Relaxed crystal structures

Be7C2N2 (Pmma), relaxed in r2SCAN:
{"group": "Pmma", "cell": {"a": 5.94, "b": 2.962, "c": 8.427}, "sites": [["N", "2a", 0, 0, 0], ["N", "2f", 0.25, 0.5, 0.2627], ["C", "2f", 0.25, 0.5, 0.7589], ["C", "2c", 0, 0, 0.5], ["Be", "2e", 0.25, 0, 0.8961], ["Be", "4j", 0.0329, 0.5, 0.1254], ["Be", "2e", 0.25, 0, 0.3671], ["Be", "2e", 0.25, 0, 0.633], ["Be", "4j", -0.0018, 0.5, 0.3756]]}

Be49C17N10 (F-43m), relaxed in r2SCAN:
{"group": "F-43m", "cell": {"a": 12.7}, "sites": [["N", "16e", 0.0834, 0.0834, 0.0834], ["N", "24g", 0.08, 0.25, 0.25], ["C", "16e", 0.4146, 0.4146, 0.4146], ["C", "4d", 0.75, 0.75, 0.75], ["C", "48h", 0.0816, 0.0816, 0.7529], ["Be", "4b", 0.5, 0.5, 0.5], ["Be", "24f", 0.1533, 0, 0], ["Be", "24f", 0.3296, 0, 0], ["Be", "48h", 0.1664, 0.1664, 0.0119], ["Be", "48h", 0.1667, 0.1667, 0.4978], ["Be", "16e", 0.3229, 0.3229, 0.3229], ["Be", "16e", 0.6679, 0.6679, 0.6679], ["Be", "16e", 0.8362, 0.8362, 0.8362]]}

Be49C17N10 (F-43m), relaxed in r2SCANh:
{"group": "F-43m", "cell": {"a": 12.678}, "sites": [["N", "16e", 0.0834, 0.0834, 0.0834], ["N", "24g", 0.08, 0.25, 0.25], ["C", "16e", 0.4146, 0.4146, 0.4146], ["C", "4d", 0.75, 0.75, 0.75], ["C", "48h", 0.0816, 0.0816, 0.7529], ["Be", "4b", 0.5, 0.5, 0.5], ["Be", "24f", 0.1533, 0, 0], ["Be", "24f", 0.3297, 0, 0], ["Be", "48h", 0.1664, 0.1664, 0.012], ["Be", "48h", 0.1667, 0.1667, 0.4978], ["Be", "16e", 0.3229, 0.3229, 0.3229], ["Be", "16e", 0.6679, 0.6679, 0.6679], ["Be", "16e", 0.8362, 0.8362, 0.8362]]}

Be49C17N10 (Cm), relaxed in r2SCAN:
{"group": "Cm", "cell": {"a": 5.187, "b": 8.994, "c": 22.022, "beta": 90.02}, "sites": [["C", "2a", 0, 0, 0], ["N", "4b", -0.0001, 0.3333, 0], ["N", "2a", 0.3144, 0, 0.1102], ["N", "4b", 0.343, 0.3428, 0.1103], ["C", "2a", 0.6636, 0, 0.2169], ["C", "4b", 0.6686, 0.3319, 0.217], ["C", "2a", -0.002, 0, 0.3308], ["C", "4b", 0.0016, 0.3325, 0.3312], ["C", "2a", 0.3316, 0, 0.4414], ["C", "4b", 0.335, 0.332, 0.4471], ["C", "2a", 0.6866, 0, 0.5586], ["N", "4b", 0.6566, 0.3223, 0.5594], ["C", "2a", 0.0049, 0, 0.6689], ["C", "4b", -0.0033, 0.3339, 0.6685], ["C", "2a", 0.3363, 0, 0.7833], ["C", "4b", 0.3314, 0.3321, 0.7827], ["N", "2a", 0.6856, 0, 0.8898], ["N", "4b", 0.6568, 0.3426, 0.8898], ["Be", "2a", 0.0001, 0, 0.0825], ["Be", "2a", 0, 0, 0.9185], ["Be", "2a", 0.3536, 0, 0.0335], ["Be", "4b", 0.3229, 0.3231, 0.0336], ["Be", "2a", 0.3251, 0, 0.1897], ["Be", "4b", 0.3378, 0.3376, 0.1896], ["Be", "2a", 0.6431, 0, 0.1298], ["Be", "4b", 0.6787, 0.3217, 0.1298], ["Be", "2a", 0.6648, 0, 0.3033], ["Be", "4b", 0.6681, 0.3325, 0.3032], ["Be", "2a", -0.0008, 0, 0.2464], ["Be", "4b", 0.0008, 0.3331, 0.2456], ["Be", "2a", -0.0015, 0, 0.4177], ["Be", "4b", 0.0009, 0.3343, 0.4173], ["Be", "2a", 0.3323, 0, 0.3595], ["Be", "4b", 0.3343, 0.3329, 0.3597], ["Be", "4b", 0.3306, 0.3359, 0.5285], ["Be", "2a", 0.643, 0, 0.4759], ["Be", "4b", 0.6772, 0.3433, 0.4739], ["Be", "2a", 0.6752, 0, 0.6403], ["Be", "4b", 0.662, 0.3288, 0.6417], ["Be", "2a", 0.0215, 0, 0.5822], ["Be", "4b", -0.011, 0.3467, 0.5822], ["Be", "2a", 0.0027, 0, 0.7543], ["Be", "4b", -0.0018, 0.3338, 0.7552], ["Be", "2a", 0.3362, 0, 0.6971], ["Be", "4b", 0.3312, 0.333, 0.6978], ["Be", "2a", 0.3569, 0, 0.8712], ["Be", "4b", 0.321, 0.3217, 0.8714], ["Be", "2a", 0.6753, 0, 0.811], ["Be", "4b", 0.6618, 0.3376, 0.8111], ["Be", "2a", 0.6468, 0, 0.9675], ["Be", "4b", 0.6766, 0.3233, 0.9675]]}

Be49C17N10 (R3m), relaxed in r2SCAN:
{"group": "R3m", "cell": {"a": 2.992, "c": 199.381}, "sites": [["N", "3a", 0, 0, 0], ["N", "3a", 0, 0, 0.6792], ["N", "3a", 0, 0, 0.0238], ["N", "3a", 0, 0, 0.3697], ["N", "3a", 0, 0, 0.0476], ["N", "3a", 0, 0, 0.7268], ["N", "3a", 0, 0, 0.0714], ["N", "3a", 0, 0, 0.4172], ["N", "3a", 0, 0, 0.0951], ["N", "3a", 0, 0, 0.7743], ["C", "3a", 0, 0, 0.453], ["C", "3a", 0, 0, 0.1323], ["C", "3a", 0, 0, 0.8115], ["C", "3a", 0, 0, 0.4908], ["C", "3a", 0, 0, 0.17], ["C", "3a", 0, 0, 0.8493], ["C", "3a", 0, 0, 0.5286], ["C", "3a", 0, 0, 0.2078], ["C", "3a", 0, 0, 0.8871], ["C", "3a", 0, 0, 0.5663], ["C", "3a", 0, 0, 0.2456], ["C", "3a", 0, 0, 0.9249], ["C", "3a", 0, 0, 0.6041], ["C", "3a", 0, 0, 0.2834], ["C", "3a", 0, 0, 0.9626], ["C", "3a", 0, 0, 0.6419], ["C", "3a", 0, 0, 0.3213], ["Be", "3a", 0, 0, 0.0139], ["Be", "3a", 0, 0, 0.0376], ["Be", "3a", 0, 0, 0.0614], ["Be", "3a", 0, 0, 0.0851], ["Be", "3a", 0, 0, 0.6713], ["Be", "3a", 0, 0, 0.6875], ["Be", "3a", 0, 0, 0.3617], ["Be", "3a", 0, 0, 0.3779], ["Be", "3a", 0, 0, 0.7188], ["Be", "3a", 0, 0, 0.735], ["Be", "3a", 0, 0, 0.4092], ["Be", "3a", 0, 0, 0.4255], ["Be", "3a", 0, 0, 0.7663], ["Be", "3a", 0, 0, 0.7827], ["Be", "3a", 0, 0, 0.9907], ["Be", "3a", 0, 0, 0.4424], ["Be", "3a", 0, 0, 0.4622], ["Be", "3a", 0, 0, 0.1225], ["Be", "3a", 0, 0, 0.1416], ["Be", "3a", 0, 0, 0.8019], ["Be", "3a", 0, 0, 0.8209], ["Be", "3a", 0, 0, 0.4812], ["Be", "3a", 0, 0, 0.5001], ["Be", "3a", 0, 0, 0.1605], ["Be", "3a", 0, 0, 0.1794], ["Be", "3a", 0, 0, 0.8397], ["Be", "3a", 0, 0, 0.8587], ["Be", "3a", 0, 0, 0.519], ["Be", "3a", 0, 0, 0.5379], ["Be", "3a", 0, 0, 0.1982], ["Be", "3a", 0, 0, 0.2172], ["Be", "3a", 0, 0, 0.8775], ["Be", "3a", 0, 0, 0.8964], ["Be", "3a", 0, 0, 0.5568], ["Be", "3a", 0, 0, 0.5757], ["Be", "3a", 0, 0, 0.236], ["Be", "3a", 0, 0, 0.255], ["Be", "3a", 0, 0, 0.9153], ["Be", "3a", 0, 0, 0.9342], ["Be", "3a", 0, 0, 0.5945], ["Be", "3a", 0, 0, 0.6135], ["Be", "3a", 0, 0, 0.2738], ["Be", "3a", 0, 0, 0.2927], ["Be", "3a", 0, 0, 0.9531], ["Be", "3a", 0, 0, 0.972], ["Be", "3a", 0, 0, 0.6323], ["Be", "3a", 0, 0, 0.6512], ["Be", "3a", 0, 0, 0.3115], ["Be", "3a", 0, 0, 0.3304]]}
